Relaxed structures from a DFT study of NH3 adsorbed on dried amorphous SiO2, with strained, exposed Si and 1.4 free OH per nm²

They can include metastable forms and reference structures, such as a clean host or a free molecule. Learned potentials proposed many of the starting structures, and made any amorphous part.

A slab (H11NO58Si29), relaxed in r2SCAN+rVV10 with the first 34 atoms held:
99
Lattice="12.0481 0 0 -0.1842 12.0409 0 0 0 27" pbc="T T F"
H 6.495 8.504 5
H 1.397 2.37 5.221
H 5.891 4.253 5.189
H 11.44 11.547 5.236
O 0.269 11.591 5.618
O 0.771 2.226 5.933
O 8.161 3.645 6.092
H 10.633 4.226 6.212
Si 6.606 3.958 6.436
Si 6.571 8.685 6.449
Si 0.771 0.764 6.654
O 7.192 10.182 6.744
H 2.94 4.14 6.884
Si 9.444 3.98 7.027
O 5.941 2.668 7.147
O 7.549 7.546 7.092
O 5.076 8.57 7.086
O 2.237 0.405 7.21
O 6.488 5.182 7.481
O 9.145 0.083 7.704
O 11.695 0.874 7.784
O 9.067 5.368 7.81
O 3.884 10.753 7.875
O 9.703 2.679 7.951
Si 7.654 6.183 7.968
Si 7.948 10.878 8
Si 3.326 0.06 8.346
Si 10.2 1.178 8.301
Si 4.285 9.267 8.312
O 8.806 9.659 8.647
O 2.967 8.441 8.835
O 6.863 11.426 9.101
O 5.329 9.28 9.562
O 2.308 11.819 9.685
Si 3 4.276 8.364
O 3.067 5.871 8.538
Si 5.36 2.491 8.629
O 4.485 1.14 8.656
O 4.366 3.692 9.018
O 1.774 3.606 9.215
O 6.685 2.586 9.543
O 7.378 6.418 9.545
Si 2.867 7.038 9.606
O 10.403 1.047 9.882
Si 9.164 9.512 10.245
O 1.416 6.799 10.296
O 10.645 10.061 10.554
O 9.191 3.192 10.714
O 4.105 7.118 10.664
Si 7.112 11.608 10.691
Si 7.709 2.532 10.77
Si 1.37 3.28 10.765
O 9.024 7.992 10.771
O 11.819 3.089 10.863
O 8.07 0.959 10.993
Si 10.477 2.204 11.015
Si 7.736 7.031 10.997
Si 5.048 8.424 10.952
O 8.068 10.376 11.079
Si 2.038 0.269 11.166
O 2.105 1.907 11.257
O 6.457 7.894 11.523
O 0.332 11.857 11.465
O 1.769 4.596 11.68
O 5.838 11.783 11.682
Si 1.201 6.133 11.76
Si 11.348 10.671 11.889
O 6.953 3.128 12.042
O 4.289 9.356 12.023
O 8.05 5.909 12.116
O 11.731 6.095 12.339
O 2.832 11.621 12.269
O 10.415 1.459 12.429
O 0.263 9.478 12.46
O 1.952 7.228 12.733
O 10.187 11.14 12.927
Si 3.61 10.417 13.036
Si 6.284 0.029 13.305
Si 9.395 0.484 13.358
Si 1.198 8.542 13.385
O 7.704 11.69 13.514
Si 7.334 2.755 13.577
Si 8.217 5.732 13.732
O 6.149 1.588 13.862
O 8.677 1.959 13.913
Si 11.375 6.326 13.93
O 2.455 9.529 13.872
O 4.848 11.135 13.896
O 9.781 6.068 14.103
O 7.598 4.265 14.2
O 0.062 7.775 14.348
H 6.463 6.933 14.404
O 7.408 6.877 14.549
O 0.004 5.185 14.877
N 10.165 0.343 15.089
H 11.065 0.819 15.074
H 0.897 5.367 15.175
H 10.142 11.411 15.332
H 9.58 0.799 15.782

A slab (H11NO58Si29), relaxed in r2SCAN+rVV10 with the first 34 atoms held:
99
Lattice="12.0481 0 0 -0.1842 12.0409 0 0 0 27" pbc="T T F"
H 6.495 8.504 5
H 1.397 2.37 5.221
H 5.891 4.253 5.189
H 11.44 11.547 5.236
O 0.269 11.591 5.618
O 0.771 2.226 5.933
O 8.161 3.645 6.092
H 10.633 4.226 6.212
Si 6.606 3.958 6.436
Si 6.571 8.685 6.449
Si 0.771 0.764 6.654
O 7.192 10.182 6.744
H 2.94 4.14 6.884
Si 9.444 3.98 7.027
O 5.941 2.668 7.147
O 7.549 7.546 7.092
O 5.076 8.57 7.086
O 2.237 0.405 7.21
O 6.488 5.182 7.481
O 9.145 0.083 7.704
O 11.695 0.874 7.784
O 9.067 5.368 7.81
O 3.884 10.753 7.875
O 9.703 2.679 7.951
Si 7.654 6.183 7.968
Si 7.948 10.878 8
Si 3.326 0.06 8.346
Si 10.2 1.178 8.301
Si 4.285 9.267 8.312
O 8.806 9.659 8.647
O 2.967 8.441 8.835
O 6.863 11.426 9.101
O 5.329 9.28 9.562
O 2.308 11.819 9.685
Si 3.002 4.278 8.364
O 3.077 5.872 8.533
Si 5.361 2.49 8.63
O 4.486 1.138 8.656
O 4.365 3.69 9.019
O 1.773 3.612 9.215
O 6.684 2.584 9.547
O 7.376 6.419 9.544
Si 2.869 7.037 9.604
O 10.405 1.046 9.883
Si 9.163 9.512 10.244
O 1.418 6.788 10.287
O 10.645 10.059 10.549
O 9.194 3.191 10.711
O 4.105 7.118 10.664
Si 7.111 11.607 10.69
Si 7.713 2.529 10.77
Si 1.373 3.284 10.766
O 9.022 7.991 10.773
O 11.821 3.087 10.87
O 8.075 0.957 10.995
Si 10.479 2.202 11.016
Si 7.731 7.033 10.996
Si 5.045 8.426 10.952
O 8.066 10.375 11.079
Si 2.037 0.273 11.164
O 2.109 1.91 11.254
O 6.455 7.897 11.523
O 0.327 11.867 11.458
O 1.764 4.596 11.683
O 5.834 11.789 11.677
Si 1.201 6.137 11.76
Si 11.348 10.676 11.881
O 6.968 3.123 12.05
O 4.286 9.361 12.021
O 8.042 5.908 12.113
O 11.724 6.103 12.325
O 2.825 11.623 12.269
O 10.409 1.472 12.44
O 0.266 9.494 12.461
O 1.946 7.246 12.718
O 10.181 11.146 12.912
Si 3.604 10.418 13.036
Si 6.276 0.032 13.3
Si 9.388 0.481 13.357
Si 1.196 8.547 13.385
O 7.697 11.691 13.504
Si 7.341 2.751 13.586
Si 8.21 5.736 13.728
O 6.152 1.589 13.864
O 8.681 1.953 13.942
Si 11.375 6.344 13.916
O 2.451 9.534 13.875
O 4.844 11.139 13.893
O 9.775 6.074 14.095
O 7.608 4.264 14.204
O 0.046 7.786 14.335
H 6.446 6.901 14.438
O 7.398 6.877 14.547
H 11.766 4.38 14.859
O 0.098 5.26 14.858
N 10.114 0.244 15.101
H 11.102 0.485 15.101
H 9.859 11.302 15.35
H 9.631 0.821 15.784

A slab (H11NO58Si29), relaxed in r2SCAN+rVV10 with the first 34 atoms held:
99
Lattice="12.0481 0 0 -0.1842 12.0409 0 0 0 27" pbc="T T F"
H 6.495 8.504 5
H 1.397 2.37 5.221
H 5.891 4.253 5.189
H 11.44 11.547 5.236
O 0.269 11.591 5.618
O 0.771 2.226 5.933
O 8.161 3.645 6.092
H 10.633 4.226 6.212
Si 6.606 3.958 6.436
Si 6.571 8.685 6.449
Si 0.771 0.764 6.654
O 7.192 10.182 6.744
H 2.94 4.14 6.884
Si 9.444 3.98 7.027
O 5.941 2.668 7.147
O 7.549 7.546 7.092
O 5.076 8.57 7.086
O 2.237 0.405 7.21
O 6.488 5.182 7.481
O 9.145 0.083 7.704
O 11.695 0.874 7.784
O 9.067 5.368 7.81
O 3.884 10.753 7.875
O 9.703 2.679 7.951
Si 7.654 6.183 7.968
Si 7.948 10.878 8
Si 3.326 0.06 8.346
Si 10.2 1.178 8.301
Si 4.285 9.267 8.312
O 8.806 9.659 8.647
O 2.967 8.441 8.835
O 6.863 11.426 9.101
O 5.329 9.28 9.562
O 2.308 11.819 9.685
Si 3.002 4.278 8.364
O 3.078 5.872 8.534
Si 5.361 2.49 8.63
O 4.486 1.138 8.656
O 4.365 3.689 9.019
O 1.773 3.612 9.215
O 6.684 2.582 9.548
O 7.376 6.42 9.544
Si 2.869 7.037 9.604
O 10.405 1.046 9.883
Si 9.163 9.512 10.244
O 1.417 6.788 10.287
O 10.645 10.059 10.548
O 9.194 3.191 10.711
O 4.104 7.119 10.665
Si 7.111 11.607 10.69
Si 7.713 2.528 10.77
Si 1.372 3.285 10.765
O 9.022 7.991 10.773
O 11.82 3.088 10.87
O 8.075 0.956 10.995
Si 10.479 2.202 11.016
Si 7.731 7.033 10.996
Si 5.044 8.426 10.953
O 8.066 10.375 11.079
Si 2.037 0.273 11.164
O 2.108 1.911 11.254
O 6.454 7.897 11.524
O 0.326 11.868 11.457
O 1.764 4.597 11.683
O 5.834 11.79 11.677
Si 1.201 6.137 11.76
Si 11.348 10.676 11.88
O 6.967 3.122 12.05
O 4.286 9.361 12.021
O 8.042 5.908 12.113
O 11.723 6.104 12.323
O 2.825 11.623 12.269
O 10.409 1.473 12.441
O 0.266 9.494 12.461
O 1.945 7.246 12.717
O 10.18 11.147 12.91
Si 3.603 10.418 13.036
Si 6.276 0.032 13.3
Si 9.388 0.481 13.357
Si 1.195 8.547 13.385
O 7.696 11.691 13.504
Si 7.34 2.751 13.586
Si 8.21 5.736 13.728
O 6.151 1.589 13.865
O 8.681 1.953 13.943
Si 11.375 6.344 13.915
O 2.451 9.535 13.875
O 4.843 11.139 13.893
O 9.776 6.072 14.095
O 7.608 4.264 14.203
O 0.045 7.787 14.334
H 6.449 6.912 14.425
O 7.4 6.877 14.547
H 11.774 4.379 14.852
O 0.101 5.261 14.855
N 10.113 0.244 15.101
H 11.092 0.52 15.109
H 9.89 11.297 15.337
H 9.608 0.795 15.788

A slab (H11NO58Si29), relaxed in r2SCAN+rVV10 with the first 34 atoms held:
99
Lattice="12.0481 0 0 -0.1842 12.0409 0 0 0 27" pbc="T T F"
H 6.495 8.504 5
H 1.397 2.37 5.221
H 5.891 4.253 5.189
H 11.44 11.547 5.236
O 0.269 11.591 5.618
O 0.771 2.226 5.933
O 8.161 3.645 6.092
H 10.633 4.226 6.212
Si 6.606 3.958 6.436
Si 6.571 8.685 6.449
Si 0.771 0.764 6.654
O 7.192 10.182 6.744
H 2.94 4.14 6.884
Si 9.444 3.98 7.027
O 5.941 2.668 7.147
O 7.549 7.546 7.092
O 5.076 8.57 7.086
O 2.237 0.405 7.21
O 6.488 5.182 7.481
O 9.145 0.083 7.704
O 11.695 0.874 7.784
O 9.067 5.368 7.81
O 3.884 10.753 7.875
O 9.703 2.679 7.951
Si 7.654 6.183 7.968
Si 7.948 10.878 8
Si 3.326 0.06 8.346
Si 10.2 1.178 8.301
Si 4.285 9.267 8.312
O 8.806 9.659 8.647
O 2.967 8.441 8.835
O 6.863 11.426 9.101
O 5.329 9.28 9.562
O 2.308 11.819 9.685
Si 3.002 4.278 8.364
O 3.078 5.872 8.532
Si 5.361 2.49 8.63
O 4.486 1.138 8.656
O 4.365 3.69 9.019
O 1.773 3.612 9.215
O 6.684 2.582 9.548
O 7.376 6.419 9.545
Si 2.869 7.036 9.603
O 10.404 1.045 9.883
Si 9.163 9.511 10.244
O 1.418 6.787 10.286
O 10.645 10.059 10.548
O 9.193 3.191 10.711
O 4.105 7.118 10.663
Si 7.111 11.607 10.691
Si 7.712 2.528 10.77
Si 1.372 3.284 10.765
O 9.022 7.99 10.773
O 11.82 3.087 10.87
O 8.075 0.956 10.996
Si 10.478 2.201 11.016
Si 7.731 7.033 10.997
Si 5.044 8.425 10.952
O 8.066 10.374 11.079
Si 2.036 0.273 11.164
O 2.108 1.91 11.254
O 6.455 7.898 11.523
O 0.326 11.868 11.457
O 1.763 4.596 11.683
O 5.833 11.788 11.677
Si 1.2 6.137 11.759
Si 11.348 10.676 11.88
O 6.967 3.122 12.05
O 4.285 9.36 12.02
O 8.04 5.91 12.116
O 11.722 6.105 12.321
O 2.824 11.622 12.269
O 10.409 1.472 12.441
O 0.266 9.494 12.46
O 1.944 7.246 12.716
O 10.18 11.146 12.91
Si 3.603 10.417 13.036
Si 6.276 0.03 13.3
Si 9.387 0.48 13.357
Si 1.195 8.547 13.385
O 7.696 11.689 13.504
Si 7.34 2.75 13.586
Si 8.209 5.735 13.73
O 6.151 1.587 13.864
O 8.68 1.952 13.942
Si 11.375 6.343 13.913
O 2.45 9.534 13.874
O 4.843 11.138 13.892
O 9.776 6.073 14.094
O 7.607 4.262 14.204
O 0.044 7.786 14.333
H 6.445 6.879 14.472
O 7.4 6.872 14.556
H 11.775 4.377 14.848
O 0.102 5.26 14.851
N 10.111 0.242 15.101
H 11.089 0.522 15.112
H 9.893 11.294 15.335
H 9.603 0.789 15.789

A slab (H11NO58Si29), relaxed in r2SCAN+rVV10 with the first 34 atoms held:
99
Lattice="12.0481 0 0 -0.1842 12.0409 0 0 0 27" pbc="T T F"
H 6.495 8.504 5
H 1.397 2.37 5.221
H 5.891 4.253 5.189
H 11.44 11.547 5.236
O 0.269 11.591 5.618
O 0.771 2.226 5.933
O 8.161 3.645 6.092
H 10.633 4.226 6.212
Si 6.606 3.958 6.436
Si 6.571 8.685 6.449
Si 0.771 0.764 6.654
O 7.192 10.182 6.744
H 2.94 4.14 6.884
Si 9.444 3.98 7.027
O 5.941 2.668 7.147
O 7.549 7.546 7.092
O 5.076 8.57 7.086
O 2.237 0.405 7.21
O 6.488 5.182 7.481
O 9.145 0.083 7.704
O 11.695 0.874 7.784
O 9.067 5.368 7.81
O 3.884 10.753 7.875
O 9.703 2.679 7.951
Si 7.654 6.183 7.968
Si 7.948 10.878 8
Si 3.326 0.06 8.346
Si 10.2 1.178 8.301
Si 4.285 9.267 8.312
O 8.806 9.659 8.647
O 2.967 8.441 8.835
O 6.863 11.426 9.101
O 5.329 9.28 9.562
O 2.308 11.819 9.685
Si 2.978 4.294 8.357
O 3.065 5.886 8.532
Si 5.342 2.506 8.634
O 4.483 1.144 8.652
O 4.335 3.699 9.007
O 1.746 3.642 9.21
O 7.395 6.403 9.55
O 6.593 2.647 9.645
Si 2.859 7.044 9.61
O 10.47 1.08 9.869
O 1.404 6.805 10.288
Si 9.109 9.524 10.278
O 9.171 3.245 10.542
O 4.093 7.124 10.677
O 10.524 10.168 10.725
Si 7.073 11.623 10.682
O 8.12 0.937 10.848
Si 7.737 2.516 10.756
Si 1.371 3.322 10.768
O 9.02 7.992 10.781
Si 10.457 2.299 10.922
O 11.812 3.162 10.885
Si 7.749 6.998 11.016
Si 5.06 8.42 10.955
O 7.953 10.335 11.083
Si 2.03 0.292 11.162
O 2.097 1.934 11.233
O 6.457 7.855 11.514
O 0.312 11.916 11.494
O 5.795 11.927 11.644
O 1.786 4.631 11.683
Si 1.196 6.168 11.77
O 4.318 9.379 12.017
Si 11.336 10.762 12.006
O 8.08 5.866 12.124
O 7.211 2.961 12.189
O 10.216 1.595 12.335
O 2.823 11.63 12.253
O 11.735 6.124 12.356
O 0.231 9.56 12.551
O 1.944 7.302 12.7
H 4.776 5.499 12.959
Si 3.615 10.435 13.025
O 10.263 11.331 13.142
Si 9.335 0.521 13.229
Si 6.265 0.08 13.279
O 7.699 11.719 13.308
Si 1.194 8.585 13.421
H 4.005 6.745 13.637
Si 7.542 2.649 13.754
Si 8.241 5.718 13.764
N 4.705 6.033 13.82
O 2.477 9.551 13.869
O 4.854 11.176 13.862
O 6.26 1.576 13.991
Si 11.39 6.361 13.956
O 9.79 6.142 14.12
O 8.826 1.744 14.246
O 7.842 4.17 14.268
H 6.308 6.582 14.334
O 0.084 7.793 14.366
H 4.301 5.411 14.512
O 7.277 6.74 14.524
O 0.11 5.266 14.878
H 11.707 4.435 15.038
